Relaxed surfaces of Sc5Se8 (C2/m)

Miller indices refer to the conventional cell with roughly a = 12.8 Å, b = 7.7 Å, c = 9.1 Å, beta = 133.4°. A slab's termination, or an adsorbate's site, needn't be the most stable one. Unless it was free, the lattice is the bulk crystal's, which may come from another functional.

A (31-2) slab (15 Sc and 24 Se atoms), relaxed in r2SCAN+rVV10:
39
Lattice="7.6392 0 0 -1.9647 11.8146 0 0 0 25.2459" pbc="T T F"
Se 0.037 2.188 7.161
Se 5.72 11.409 7.301
Se 1.897 11.274 7.481
Sc 2.094 1.119 8.352
Sc 5.629 1.103 8.361
Se 3.872 3.109 8.367
Se -0.034 8.355 9.126
Se 3.792 8.172 9.188
Sc 3.878 5.489 9.383
Sc 5.724 10.048 9.718
Sc 1.843 10.024 9.886
Se 1.892 0.057 10.691
Se 3.813 11.811 10.681
Se 1.899 5.565 10.976
Se 5.676 5.589 11.152
Sc 0.009 7.453 11.598
Sc 3.727 7.517 11.902
Se 1.826 9.154 12.389
Se 5.73 9.163 12.356
Sc 0 0 12.623
Se -0.056 2.651 12.89
Se 3.849 2.661 12.857
Sc 1.947 4.297 13.344
Sc 5.666 4.362 13.648
Se -0.002 6.226 14.094
Se 3.775 6.25 14.27
Se 1.862 0.003 14.565
Se 3.782 11.757 14.555
Sc 3.831 1.791 15.36
Sc -0.049 1.766 15.528
Sc 1.797 6.326 15.863
Se 5.709 3.46 16.12
Se 1.882 3.642 16.058
Se 1.803 8.706 16.879
Sc 0.046 10.712 16.885
Sc 3.581 10.695 16.894
Se 3.778 0.54 17.765
Se -0.046 0.406 17.945
Se 5.638 9.626 18.085

A (11-1) slab (10 Sc and 16 Se atoms), relaxed in r2SCAN+rVV10:
26
Lattice="7.354 0 0 -1.8932 7.4009 0 0 0 24.1944" pbc="T T F"
Se 0.44 2.017 7.383
Se -0.486 5.944 7.352
Sc 2.779 0.798 7.769
Se 3.921 3.126 7.924
Sc 1.545 4.347 7.983
Se 3.036 6.656 7.985
Sc 5.402 7.399 9.044
Se 2.288 0.661 10.363
Se 1.346 4.273 10.517
Sc 3.682 2.987 10.594
Se 5.033 5.327 10.782
Sc 2.581 6.572 10.754
Se 5.922 1.492 10.874
Se 3.54 2.956 13.321
Sc 4.988 5.277 13.441
Se 2.536 6.522 13.413
Sc 5.78 1.461 13.601
Se 0.762 0.176 13.677
Se -0.18 3.787 13.832
Sc 2.167 4.45 15.151
Sc 0.563 0.101 16.211
Se 4.533 5.193 16.209
Se 5.541 1.323 16.27
Sc -0.671 3.651 16.425
Se 1.668 2.432 16.811
Se 0.701 5.905 16.842

A (21-1) slab (25 Sc and 40 Se atoms), relaxed in r2SCAN+rVV10:
65
Lattice="11.8441 0 0 4.6079 11.055 0 0 0 27.2291" pbc="T T F"
Se 2.872 3.603 7.142
Se 9.882 3.66 7.453
Se 3.264 1.348 7.858
Sc 12.244 4.351 8.163
Se 10.541 0.159 8.627
Sc 9.008 5.828 8.682
Se 11.601 6.718 8.652
Se 6.353 5.444 8.759
Sc 4.88 3.243 8.944
Sc 1.041 0.815 9.357
Se 8.614 8.274 9.604
Sc 9.734 2.407 9.869
Se 3.518 7.463 9.925
Se 7.01 2.051 9.977
Sc 6.113 7.739 10.243
Se 12.344 3.059 10.335
Sc 14.819 9.811 10.898
Se 9.333 4.839 11.09
Sc 10.668 7.27 11.078
Se 3.975 3.94 11.193
Se 12.165 9.477 11.169
Se 5.758 10.227 11.298
Sc 6.733 4.418 11.415
Se 9.821 1.147 12.241
Se 4.508 0.317 12.387
Sc 7.116 0.756 12.445
Sc 3.567 6.378 12.371
Se 12.735 6.038 12.48
Se 6.226 6.7 12.536
Sc 4.021 2.596 13.527
Se 9.713 7.932 13.527
Se 15.065 8.793 13.481
Sc 0 0 13.615
Se 1.387 2.262 13.748
Se 6.739 3.123 13.702
Sc 12.431 8.459 13.702
Se 10.226 4.355 14.693
Se 3.717 5.017 14.749
Sc 9.336 10.299 14.784
Se 11.944 10.738 14.842
Sc 12.885 4.677 14.858
Se 6.631 9.908 14.988
Sc 9.719 6.637 15.814
Se 10.694 0.828 15.931
Se 12.477 7.115 16.036
Se 4.287 1.578 16.06
Se 7.119 6.216 16.139
Sc 5.784 3.785 16.151
Sc 1.633 1.244 16.331
Se 4.108 7.996 16.894
Sc 10.339 3.316 16.986
Se 12.934 3.592 17.304
Se 9.442 9.004 17.252
Sc 6.718 8.648 17.36
Se 7.838 2.781 17.625
Sc 15.411 10.24 17.872
Sc 11.572 7.812 18.285
Sc 7.444 5.227 18.547
Se 10.099 5.611 18.47
Se 4.851 4.337 18.577
Se 5.911 10.896 18.603
Sc 4.208 6.704 19.066
Se 13.188 9.707 19.371
Se 6.57 7.396 19.776
Se 13.58 7.452 20.087

A (011) slab (25 Sc and 40 Se atoms), relaxed in r2SCAN+rVV10:
65
Lattice="11.8441 0 0 -5.3299 10.7255 0 0 0 28.1313" pbc="T T F"
Se 1.629 8.377 7.446
Se 6.758 7.555 7.737
Se 6.979 5.218 8.238
Sc 4.075 8.164 8.173
Se -1.255 10.083 8.637
Se 0.109 5.113 8.919
Sc -0.274 7.698 9.242
Sc 1.301 10.438 9.202
Sc -2.375 4.886 9.336
Se 4.009 10.42 9.417
Se 0.897 1.552 9.851
Se 3.991 6.566 10.078
Sc 3.471 1.236 10.446
Sc 6.619 6.88 10.382
Se 6.093 1.775 10.628
Se -2.523 7.058 10.667
Se 9.626 3.234 11.239
Se 1.048 8.693 11.227
Sc 0.577 3.746 11.375
Sc 10.836 0.811 11.462
Sc 3.676 8.67 11.64
Se 6.384 9.044 11.863
Se 3.192 3.575 11.957
Se 6.664 5.329 12.5
Se -1.957 10.474 12.504
Sc 6.006 0.143 12.785
Sc -2.506 5.399 12.964
Se 8.692 0.135 13.144
Se 0.099 5.634 13.15
Se 0.24 1.907 13.529
Se 3.623 7.132 13.757
Sc 2.852 1.805 13.997
Sc 4.608 4.69 14.066
Sc 6.364 7.574 14.135
Se 5.592 2.247 14.374
Se -2.868 7.473 14.603
Se 9.117 3.746 14.981
Se 0.524 9.244 14.987
Sc -0.122 3.981 15.167
Sc 3.21 9.236 15.346
Se 2.552 4.051 15.632
Se 5.843 9.631 15.628
Se 6.024 5.804 16.174
Se 2.832 0.335 16.268
Sc 5.54 0.71 16.491
Sc -1.621 8.568 16.669
Sc 8.639 5.633 16.757
Se 8.168 0.687 16.904
Se -0.41 6.145 16.893
Se -0.105 2.322 17.464
Se 3.123 7.605 17.503
Sc 2.596 2.5 17.749
Sc 5.745 8.143 17.685
Se 5.225 2.814 18.053
Se -3.525 7.827 18.28
Se -0.123 9.685 18.714
Sc -0.253 4.494 18.795
Sc 9.489 1.682 18.89
Sc 2.584 9.667 18.929
Se 9.106 4.267 19.212
Se 5.141 10.022 19.494
Se 2.237 4.162 19.893
Sc 5.141 1.216 19.958
Se 2.458 1.825 20.394
Se 7.587 1.002 20.685

A (001) slab (10 Sc and 16 Se atoms), relaxed in r2SCAN+rVV10 with the first 9 atoms held:
26
Lattice="7.354 0 0 -3.3526 6.5453 0 0 0 27.1059" pbc="T T F"
Sc 3.473 0.028 11.873
Sc 5.559 3.441 11.873
Se 0.505 4.187 12.948
Se 5.731 0.992 13.051
Se 2.107 0.871 14.055
Se 4.187 4.273 14.055
Sc -0.707 4.928 15.126
Sc 7.139 0.131 15.176
Sc 4.279 1.88 15.225
Se 2.176 1.091 7.442
Se 4.022 4.111 7.442
Sc 4.509 1.739 8.53
Sc -1.357 5.325 8.711
Sc 1.867 3.354 8.781
Se -0.606 2.751 9.478
Se 1.277 5.83 9.478
Se 3.265 2.5 10.789
Se -2.289 5.895 10.971
Se -0.608 2.525 16.335
Se 1.477 5.936 16.335
Se -2.224 5.855 17.333
Se 2.986 2.671 17.686
Sc -1.764 3.535 18.42
Sc 0.051 6.503 18.42
Se 3.896 2.114 19.842
Se 0.06 4.459 19.856

A (22-1) slab (20 Sc and 32 Se atoms), relaxed in r2SCAN+rVV10:
52
Lattice="7.354 0 0 0.215 13.211 0 0 0 29.6526" pbc="T T F"
Se 3.638 2.573 7.497
Sc 3.171 0.307 8.442
Se 1.781 11.472 8.662
Se 3.804 6.073 9.072
Se 5.379 12.115 9.219
Sc 3.777 3.384 9.891
Sc 3.785 10.085 10.077
Sc 0.35 13.073 10.174
Se 2.532 7.543 10.476
Se 2.328 1.295 10.726
Se 5.972 2.103 10.75
Se 6.057 8.917 10.652
Sc 5 6.688 11.453
Sc 4.72 13.204 11.777
Se 3.532 4.475 12.311
Se 7.144 5.444 12.335
Se 3.434 11.009 12.394
Se 7.148 12.049 12.422
Sc 2.097 6.538 13.149
Sc 5.757 9.846 13.145
Sc 5.804 3.268 13.273
Se 4.392 7.687 13.891
Se 0.718 2.175 14.02
Se 0.693 8.682 14.009
Se 4.409 1.098 14.129
Sc 6.884 0.039 14.807
Sc 6.58 6.469 14.845
Se 1.7 5.41 15.523
Se 5.391 4.333 15.632
Se 5.632 11.037 15.643
Se 1.932 12.032 15.762
Sc 0.306 3.24 16.379
Sc 0.568 9.873 16.507
Sc 4.228 13.181 16.504
Se 6.53 7.67 17.231
Se 6.319 1.064 17.318
Se 2.577 2.033 17.341
Se 2.89 8.71 17.259
Sc 1.604 6.515 17.876
Sc 1.325 13.031 18.2
Se 0.138 4.404 18.903
Se 3.782 5.213 18.926
Se 0.267 10.801 19
Se 3.792 12.176 19.176
Sc 5.975 6.646 19.479
Sc 2.54 9.634 19.576
Sc 2.332 3.124 19.761
Se 0.945 7.604 20.434
Se 2.306 0.435 20.581
Se 4.544 8.247 20.991
Sc 2.938 6.201 21.211
Se 2.472 3.934 22.155

A (40-1) slab (20 Sc and 32 Se atoms), relaxed in r2SCAN+rVV10 with the first 20 atoms held:
52
Lattice="7.6715 0 0 -3.8358 14.5184 0 0 0 26.3182" pbc="T T F"
Se 0 14.503 11.112
Se 3.836 14.472 11.29
Sc 3.836 9.817 11.516
Sc 3.836 2.603 11.732
Sc 0 9.906 11.948
Se 0 5.252 12.174
Se 3.836 5.22 12.352
Se -1.994 11.521 12.67
Se 1.994 11.521 12.67
Sc 1.836 6.883 13.159
Sc 5.836 6.883 13.159
Se 1.994 2.245 13.648
Se 5.677 2.245 13.648
Se 3.836 8.546 13.967
Se 0 8.514 14.145
Sc 0 3.86 14.37
Sc 3.836 11.163 14.586
Sc 3.836 3.949 14.803
Se 0 13.813 15.028
Se 3.836 13.781 15.206
Se 0.843 6.332 7.911
Se -2.033 14.259 7.923
Se 1.936 14.3 7.929
Se 4.508 4.926 8.499
Sc 3.772 1.152 8.783
Sc 0.04 8.409 9.024
Sc -0.018 1.178 9.08
Se 3.832 11.154 9.317
Se 0.032 11.043 9.442
Se 5.53 3.159 9.729
Sc 2.267 5.457 9.825
Se 1.879 2.888 9.908
Sc -2.016 12.827 10.23
Sc 2.005 12.854 10.214
Se -1.838 8.131 10.78
Se 1.925 8.111 10.799
Se 1.838 5.635 15.538
Se 5.747 5.655 15.519
Sc 2.016 0.939 16.088
Sc 5.666 0.912 16.104
Se -1.879 10.878 16.41
Sc 5.405 8.309 16.493
Se 2.141 10.607 16.589
Se -0.032 2.723 16.877
Se 3.84 2.612 17.001
Sc 0.018 12.588 17.239
Sc -0.04 5.357 17.294
Sc 3.9 12.614 17.536
Se 3.163 8.84 17.82
Se -0.843 7.434 18.407
Se -1.803 14.025 18.395
Se 1.9 13.985 18.389

A (40-3) slab (20 Sc and 32 Se atoms), relaxed in r2SCAN+rVV10:
52
Lattice="7.6715 0 0 -3.8358 14.7346 0 0 0 26.1507" pbc="T T F"
Se -1.968 13.679 7.811
Se 0.237 14.545 7.83
Se 2.599 2.944 8.066
Se 0.108 6.888 8.207
Se 3.871 6.936 8.365
Sc 0.466 4.398 8.939
Sc -0.055 12.214 8.962
Sc 3.845 4.651 9.437
Se -1.8 10.296 9.546
Se -0.283 1.925 9.581
Se 1.814 10.39 9.593
Sc 2.063 0.798 9.689
Sc -1.755 7.552 9.996
Sc 1.881 7.63 10.046
Se 6.016 4.914 10.742
Se 1.903 4.996 11.068
Se 3.865 13.381 11.133
Sc 3.916 10.739 11.243
Se -0.043 13.282 11.287
Sc -0.004 10.387 11.686
Se 3.879 8.115 11.816
Sc -0.033 3.208 11.911
Se 0.024 7.881 11.927
Se 1.938 1.464 12.598
Se 5.828 1.488 12.819
Sc 2.057 13.598 13.04
Sc -2.057 13.511 13.111
Se -1.992 10.887 13.331
Se 1.897 10.91 13.553
Se 3.812 4.494 14.223
Sc 3.869 9.167 14.24
Se -0.043 4.26 14.334
Sc 3.84 1.988 14.465
Sc -0.08 1.636 14.908
Se 0.043 13.827 14.864
Se 3.806 13.729 15.018
Se 1.933 7.379 15.082
Se 5.491 7.461 15.408
Sc 1.955 4.745 16.105
Sc 5.591 4.823 16.155
Sc 1.773 11.577 16.462
Se 2.021 1.985 16.558
Se 5.635 2.079 16.605
Se 4.119 10.45 16.57
Sc -0.009 7.724 16.714
Sc 3.89 0.16 17.189
Sc 3.369 7.976 17.211
Se -0.035 5.439 17.786
Se 3.727 5.487 17.943
Se 1.236 9.431 18.085
Se -0.237 12.564 18.32
Se 1.968 13.431 18.34

A (201) slab (20 Sc and 32 Se atoms), relaxed in r2SCAN+rVV10 with the first 24 atoms held:
52
Lattice="7.6715 0 0 3.8358 14.0696 0 0 0 25.5808" pbc="T T F"
Se 5.83 7.647 10.501
Se 9.513 7.647 10.501
Se 7.672 0.619 10.556
Sc 7.672 5.593 10.622
Sc 5.672 12.794 10.767
Sc 9.672 12.794 10.767
Sc 3.836 5.926 10.911
Se 1.994 3.872 11.032
Se 5.677 3.872 11.032
Se 3.836 10.901 10.977
Se 7.672 10.984 11.138
Sc 7.672 8.53 12.24
Se 7.672 6.076 13.341
Se 5.677 13.187 13.447
Se 9.666 13.187 13.447
Se 3.836 6.159 13.502
Sc 3.836 11.133 13.568
Sc 2 4.265 13.712
Sc 5.672 4.265 13.712
Se 3.836 2.371 13.923
Sc 7.672 11.466 13.857
Se 5.83 9.412 13.978
Se 9.513 9.412 13.978
Se 7.672 2.454 14.084
Se 7.672 7.416 6.368
Se 3.836 8.944 7.149
Se 2.03 1.986 7.523
Se 5.641 1.986 7.523
Se 7.672 5.427 7.727
Sc 3.836 0.011 7.898
Sc 2.103 7.336 7.939
Sc 5.569 7.336 7.939
Sc 7.672 0.307 8.042
Se 5.671 12.428 8.088
Se 9.672 12.428 8.088
Se 3.836 5.405 8.182
Sc 3.836 2.904 9.223
Se 3.836 0.551 10.5
Sc 3.836 14.035 15.302
Sc 3.836 6.367 16.114
Se 3.836 11.592 16.3
Sc 3.836 2.554 16.438
Se 1.981 4.675 16.475
Se 5.69 4.675 16.475
Se 7.672 11.687 16.488
Sc 5.883 9.775 16.59
Sc 9.46 9.775 16.59
Sc 7.672 2.865 16.654
Se 1.799 1.024 17.039
Se 5.873 1.024 17.039
Se 7.672 8.058 17.152
Se 3.836 8.352 17.65

A (310) slab (20 Sc and 32 Se atoms), relaxed in r2SCAN+rVV10:
52
Lattice="9.0239 0 0 4.275 12.3899 0 0 0 25.6524" pbc="T T F"
Se 12.663 11.322 7.104
Se 8.627 4.585 7.212
Se 5.385 1.113 8.095
Sc 4.359 8.923 8.197
Se 2.579 7.06 8.274
Sc 7.434 2.706 8.393
Se 6.255 7.295 8.438
Sc 8.817 6.66 8.62
Se 9.176 0.582 8.654
Sc 10.929 11.497 9.2
Se 2.767 3.508 9.518
Sc 4.527 5.436 9.459
Se 9.241 9.515 9.528
Se 6.416 3.876 10.398
Se 3.943 9.898 10.467
Sc 4.609 1.918 10.568
Sc 11.09 8.034 10.879
Se 9.218 6.074 11.099
Se 7.016 12.388 11.204
Sc 4.354 12.342 11.448
Se 6.403 0.118 11.603
Se 3.922 6.331 11.792
Sc 1.998 4.279 11.905
Sc 8.775 10.508 12.062
Se 9.265 2.381 12.501
Se 6.957 8.665 12.451
Se 4.034 2.884 13.152
Se 10.617 8.99 13.201
Sc 8.799 7.147 13.59
Sc 2.277 0.986 13.748
Se 4.628 11.324 13.86
Se 6.896 5.147 14.05
Sc 4.196 5.313 14.204
Se 10.558 5.267 14.449
Se 8.356 11.581 14.553
Sc 6.484 9.621 14.773
Sc 8.689 3.346 15.085
Se 4.607 7.757 15.185
Se 6.883 1.389 15.254
Se 1.508 1.756 16.134
Se 8.333 8.14 16.125
Sc 13.047 12.218 16.194
Sc 6.645 6.157 16.452
Se 4.123 4.683 16.998
Sc 8.757 10.995 17.033
Se 11.319 10.36 17.215
Sc 5.865 2.559 17.259
Se 5.971 10.595 17.379
Sc 4.191 8.732 17.456
Se 7.914 4.152 17.558
Se 4.672 0.68 18.44
Se 4.911 6.333 18.548
